Relaxed structures: Pb3W on amorphous HfSiO4

The learned potential PET-MAD made the oxide and the electrode by melting and quenching. DFT then relaxed the atoms toward forces of 0.1 eV/Å.

A periodic stack of oxide and electrode (Hf19O76Pb34Si19W11), relaxed in r2SCAN:
159
Lattice="10.5 0 0 0 10.5 0 0 0 26.8482" pbc="T T T"
Hf 6.099 3.636 0.044
O 9.205 8.618 0.107
O 9.521 1.01 0.329
O 5.703 7.267 0.317
Si 5.552 0.396 0.736
O 4.442 4.855 0.805
O 2.194 8.972 0.795
O 6.54 9.632 0.804
Hf 2.732 0.593 1.246
O 2.445 6.595 1.306
O 9.409 6.495 1.414
O 2.959 2.492 1.46
O 0.515 4.269 1.453
Si 6.015 8.241 1.537
Hf 2.439 4.389 1.66
O 7.013 4.497 1.705
Si 9.746 1.16 1.951
O 4.828 0.728 2.117
O 4.646 8.588 2.309
O 0.855 0.943 2.359
O 9.174 2.552 2.514
Hf 9.333 4.556 2.456
O 7.222 7.812 2.458
Hf 9.063 8.395 2.542
O 9.019 10.337 2.534
Hf 2.61 7.976 2.777
O 2.782 10.023 3.108
Si 6.29 4.766 3.171
O 5.393 6.123 3.282
O 0.652 8.194 3.326
O 5.398 3.482 3.546
O 2.512 4.54 3.586
O 10.242 5.383 3.975
Hf 4.856 10.114 3.986
O 7.613 4.902 4.118
Hf 1.674 0.733 4.386
O 3.382 7.256 4.422
O 6.179 0.854 4.548
O 8.992 8.397 4.53
Si 4.991 6.981 4.659
O 1.28 2.559 4.809
O 5.575 8.483 4.847
Si 0.058 8.444 4.894
O 3.598 0.85 5.046
Si 2.203 3.89 5.059
Hf 5.148 2.475 5.217
O 0.666 9.864 5.372
Si 0.009 5.657 5.56
O 3.556 3.506 5.809
O 5.572 6.062 5.849
O 0.452 7.218 5.834
O 1.32 4.842 6.022
Hf 7.238 5.042 6.22
O 6.561 3.244 6.325
O 9.201 5.284 6.398
Pb 8.02 0.448 6.634
Pb 7.414 8.063 8.124
Pb 10.281 9.815 8.436
Pb 5.708 0.178 8.795
Pb 2.836 9.423 9.012
Pb 7.613 4.765 9.318
Pb 0.641 3.47 9.376
Pb 8.345 1.726 9.637
Pb 9.981 6.674 9.62
Pb 3.707 2.603 9.746
Pb 2.57 6.287 9.978
Pb 5.515 7.888 10.959
Pb 8.625 9.224 10.95
Pb 1.427 0.81 11.201
Pb 5.221 4.712 11.369
Pb 4.831 0.531 11.974
W 2.543 8.69 12.007
Pb 1.059 4.269 12.302
Pb 8.457 5.543 12.456
W 0.377 7.284 12.454
Pb 8.72 1.373 12.774
W 3.238 6.452 12.909
W 0.131 9.581 13.267
W 7.512 8.188 13.383
W 5.856 6.281 13.868
W 4.569 8.475 13.894
Pb 3.925 3.745 14.299
Pb 6.446 0.152 14.741
Pb 2.505 0.751 14.67
Pb 7.201 3.481 14.679
W 1.388 5.855 14.711
W 1.906 8.321 14.697
W 9.616 7.746 14.807
Pb 0.019 2.947 15.204
W 3.766 6.762 15.726
Pb 10.2 9.992 16.323
Pb 6.827 7.909 16.384
Pb 9.285 5.55 16.594
Pb 5.645 4.969 16.989
Pb 3.777 9.411 16.994
Pb 2.387 4.4 17.11
Pb 5.991 1.831 17.287
Pb 1.145 7.391 17.56
Pb 1.312 1.521 17.901
Pb 8.904 2.879 18.046
O 2.458 2.63 20.272
O 3.353 8.806 20.422
O 5.077 3.622 20.455
O 4.538 0.999 20.568
Si 3.986 2.498 20.76
O 7.777 2.969 21.132
O 1.997 6.422 21.227
Si 3.209 7.491 21.292
O 4.647 6.732 21.403
O 10.191 1.892 21.635
Hf 3.998 10.112 21.839
Hf 1.506 2.203 21.964
Hf 6.271 3.684 22.018
O 8.195 10.287 22.239
O 2.003 0.261 22.399
O 3.74 2.573 22.445
O 5.774 9.371 22.376
Hf 8.474 1.687 22.472
O 6.871 5.723 22.478
Si 1.384 5.757 22.583
O 1.566 4.163 22.65
Si 5.363 6.289 22.778
O 3.014 8.239 22.796
O 10.407 6.279 22.863
O 4.736 4.828 23.13
Si 7.205 9.363 23.111
O 6.405 2.053 23.22
O 7.882 7.945 23.416
O 8.63 4.009 23.706
Hf 8.627 6.13 23.651
O 2.46 6.052 23.841
O 3.989 0.121 23.936
O 4.941 7.253 24.012
Hf 3.334 3.813 24.094
O 1.784 2.144 24.151
Si 3.308 7.441 24.269
Hf 1.911 10.46 24.429
O 8.778 1.622 24.563
O 7.064 10.088 24.646
O 0.01 9.996 24.688
Hf 5.482 1.046 24.765
Si 8.917 3.169 25.081
O 4.717 2.836 25.229
O 2.455 8.55 25.168
O 10.413 3.296 25.643
O 5.798 5.209 25.628
O 8.876 6.304 25.568
Si 1.353 2.632 25.707
Hf 8.945 10.3 25.781
O 2.358 3.869 25.933
O 3.483 6.723 25.952
O 7.911 3.604 26.215
O 1.677 1.131 26.3
O 0.73 7.027 26.299
O 4.288 0.205 26.565
Si 4.857 6.045 26.619
Si 9.673 7.047 26.748
O 6.386 1.538 26.775
Si 2.171 7.597 26.763

A periodic stack of oxide and electrode (Hf19O76Pb34Si19W11), relaxed in r2SCAN:
159
Lattice="10.5 0 0 0 10.5 0 0 0 27.6885" pbc="T T T"
Si 8.534 8.667 0.31
O 1.536 3.03 0.431
O 5.133 7.493 0.521
Hf 7.13 4.01 0.619
O 8.248 10.272 0.563
O 0.889 0.244 0.739
O 3.933 1.619 1.022
Hf 10.238 4.226 1.083
O 2.273 7.665 1.233
O 6.763 1.984 1.527
Si 7.233 0.397 1.645
O 8.328 7.785 1.642
Hf 1.782 1.57 1.826
Hf 4.361 8.797 1.756
O 5.872 10.049 1.758
O 5.387 4.326 1.936
O 8.409 4.898 1.94
O 0.003 2.646 2.422
O 0.281 6.036 2.388
Si 1.558 7.06 2.584
O 2.842 10.093 2.554
Hf 4.948 2.422 2.694
O 8.112 0.294 3.067
Hf 8.706 6.549 3.12
O 2.962 2.737 3.216
O 0.859 8.438 3.239
O 4.977 7.852 3.402
Hf 4.899 5.65 3.533
O 2.762 6.433 3.508
Si 1.758 9.74 3.719
O 1.068 0.748 3.798
O 6.809 6.181 3.793
O 5.018 0.963 3.989
Hf 9.577 1.899 4.111
O 8.328 8.289 4.248
O 7.84 2.732 4.444
O 5.379 3.705 4.426
Si 8.208 9.884 4.467
O 9.287 5.58 4.98
Hf 2.252 2.49 5.112
O 2.476 9.296 5.062
O 9.366 0.203 5.201
Hf 6.28 7.81 5.177
O 0.232 2.977 5.306
O 6.811 9.859 5.282
Si 6.609 3.172 5.426
O 4.713 6.307 5.449
Hf 3.12 7.545 5.742
Hf 4.989 0.4 5.84
O 2.405 4.215 5.9
O 1.324 6.765 6.043
Hf 0.547 5.015 6.149
O 3.252 1.285 6.234
O 4.774 8.806 6.194
O 7.164 4.385 6.333
Si 8.285 5.547 6.346
O 6.115 1.959 6.364
O 7.482 6.936 6.523
O 9.455 5.22 7.423
Pb 0.814 0.707 8.1
Pb 2.455 8.482 8.759
Pb 7.591 8.448 8.9
Pb 2.213 5.264 8.988
Pb 10.309 3.35 9.627
Pb 5.098 10.247 9.654
Pb 5.27 6.569 9.765
Pb 10.283 7.175 10.024
Pb 9.365 0.039 10.385
Pb 2.408 1.113 10.659
Pb 4.161 3.64 10.785
Pb 7.856 5.174 10.914
Pb 7.115 2.133 10.962
Pb 3.451 8.186 11.801
Pb 1.443 5.314 12.111
Pb 6.809 8.534 12.098
W 4.825 0.794 12.475
Pb 0.33 8.966 12.546
Pb 0.041 2.345 12.607
W 5.418 3.221 13.342
W 9.333 6.467 13.371
W 2.623 0.063 13.476
W 2.844 2.675 13.568
W 6.892 5.852 13.741
W 8.178 3.732 13.849
Pb 7.423 0.846 14.086
Pb 3.874 5.699 14.198
W 4.816 9.717 14.448
W 10.423 4.577 14.584
W 4.473 1.608 15.204
Pb 2.142 8.247 15.417
Pb 9.408 8.688 15.429
W 8.475 5.745 15.789
Pb 6.14 7.621 16.098
Pb 1.306 0.803 16.151
Pb 6.172 3.822 16.157
Pb 2.346 3.777 16.325
Pb 9.169 2.851 16.749
Pb 6.659 0.23 17.055
Pb 0.409 6.142 17.298
Pb 3.59 6.435 17.634
Pb 3.693 9.726 17.702
Pb 4.12 2.171 18.211
Pb 8.584 7.987 18.286
Pb 6.559 5.686 18.524
O 0.086 4.668 20.628
O 8.1 3.933 21.042
O 8.407 6.576 21.027
O 7.112 9.387 20.988
O 2.577 3.297 21.091
Si 9.152 5.141 21.298
O 4.985 0.578 21.604
Si 1.345 4.225 21.61
O 5.614 3.424 21.716
Si 6.54 0.139 21.841
O 7.449 1.49 21.757
Si 7.171 3.066 22.039
Hf 4.083 2.328 22.099
O 1.906 5.637 22.189
Hf 7.472 7.877 22.275
O 0.716 3.354 22.855
O 9.468 5.206 22.862
O 5.8 7.102 22.955
O 1.763 8.171 22.958
Si 1.897 6.637 23.45
O 6.815 9.941 23.357
O 2.01 1.19 23.462
O 7.507 3.421 23.595
O 8.796 7.588 23.722
O 3.199 3.392 23.783
O 5.174 1.833 23.955
Si 1.684 2.715 23.96
Hf 2.211 9.761 24.016
Si 9.488 6.174 24.136
O 3.387 6.468 24.151
Si 5.004 6.55 24.255
O 4.087 9.553 24.357
O 5.633 5.004 24.486
O 0.604 6.321 24.452
Hf 5.589 0.118 24.814
Si 7.169 4.34 24.885
O 8.405 5.374 25.131
Hf 4.493 3.255 25.405
O 1.179 3.027 25.453
O 5.444 7.33 25.589
O 1.454 9.408 25.684
O 3.66 1.559 26.115
O 6.524 3.387 26.081
O 3.237 4.319 26.471
Si 1.689 3.926 26.749
O 5.727 0.385 26.794
O 7.414 8.203 26.909
Si 6.181 7.153 27.048
O 0.673 5.093 27.186
O 6.714 5.661 27.311
Si 4.223 0.689 27.377
O 10.033 8.424 27.49
Hf 1.374 9.08 27.616
O 8.882 3.394 27.673
O 3.484 9.778 27.656
